Relaxed crystal structures

CoAl3O6 (R-3c), relaxed in r2SCAN+U:
{"group": "R-3c", "cell": {"a": 9.526, "c": 13.001}, "sites": [["Co", "12c", 0, 0, 0.3466], ["Al", "36f", 0.5033, 0.001, 0.3511], ["O", "18e", 0.846, 0, 0.25], ["O", "18e", 0.3484, 0, 0.25], ["O", "36f", 0.8492, 0.5037, 0.2498]]}

Mg3Co2O6 (C2/m), relaxed in r2SCAN+U:
{"group": "C2/m", "cell": {"a": 5.048, "b": 8.732, "c": 4.872, "beta": 110.43}, "sites": [["Mg", "2a", 0, 0, 0], ["Mg", "4g", 0, 0.3434, 0], ["Co", "4h", 0, 0.1682, 0.5], ["O", "4i", 0.2219, 0, 0.7436], ["O", "8j", 0.2383, 0.1817, 0.2604]]}

Mg3Co2Mn2O8 (C2/m), relaxed in r2SCAN+U:
{"group": "C2/m", "cell": {"a": 10.366, "b": 5.953, "c": 6.031, "beta": 124.98}, "sites": [["Mn", "2a", 0, 0, 0], ["Mn", "2c", 0, 0, 0.5], ["Mg", "2b", 0, 0.5, 0], ["Mg", "4e", 0.25, 0.25, 0], ["Co", "4f", 0.25, 0.25, 0.5], ["O", "4i", 0.2259, 0, 0.2221], ["O", "4i", 0.2556, 0, 0.7596], ["O", "8j", -0.0026, 0.2308, 0.2182]]}

Mg8Co3Mn3O16 (C2/m), relaxed in r2SCAN+U:
{"group": "C2/m", "cell": {"a": 10.335, "b": 5.943, "c": 11.981, "beta": 125.3}, "sites": [["Co", "2a", 0, 0, 0], ["Co", "4e", 0.25, 0.25, 0], ["Mn", "2c", 0, 0, 0.5], ["Mg", "4f", 0.25, 0.25, 0.5], ["Mn", "4i", 0.0015, 0, 0.2498], ["Mg", "4i", 0.4998, 0, 0.2477], ["Mg", "8j", 0.2509, 0.2496, 0.2502], ["O", "4i", 0.2294, 0, 0.3646], ["O", "4i", 0.7748, 0, 0.1396], ["O", "8j", 0.0006, 0.2325, 0.3602], ["O", "8j", 0.0028, 0.2282, 0.1381], ["O", "4i", 0.2522, 0, 0.1277], ["O", "4i", 0.7451, 0, 0.3721]]}

Mg3Co2Mn2O8 (C2/m), relaxed in r2SCAN+U:
{"group": "C2/m", "cell": {"a": 8.502, "b": 8.485, "c": 6.034, "beta": 135.56}, "sites": [["Mn", "2a", 0, 0, 0], ["Mn", "2c", 0, 0, 0.5], ["Mg", "2d", 0, 0.5, 0.5], ["Co", "4e", 0.25, 0.25, 0], ["Mg", "4f", 0.25, 0.25, 0.5], ["O", "4g", 0, 0.226, 0], ["O", "4h", 0, 0.2554, 0.5], ["O", "4i", 0.2301, 0, 0.011], ["O", "4i", 0.2318, 0, 0.4543]]}

Ni8Co3Mn3O16 (C2/m), relaxed in r2SCAN+U:
{"group": "C2/m", "cell": {"a": 10.292, "b": 5.907, "c": 11.967, "beta": 125.32}, "sites": [["Co", "2a", 0, 0, 0], ["Co", "4e", 0.25, 0.25, 0], ["Mn", "2c", 0, 0, 0.5], ["Ni", "4f", 0.25, 0.25, 0.5], ["Mn", "4i", 0.0015, 0, 0.2493], ["Ni", "4i", 0.5006, 0, 0.2493], ["Ni", "8j", 0.2511, 0.2497, 0.2508], ["O", "4i", 0.2298, 0, 0.3649], ["O", "4i", 0.7747, 0, 0.1395], ["O", "8j", 0.0009, 0.2315, 0.3608], ["O", "8j", 0.0029, 0.2278, 0.1381], ["O", "4i", 0.2504, 0, 0.1257], ["O", "4i", 0.7452, 0, 0.3723]]}
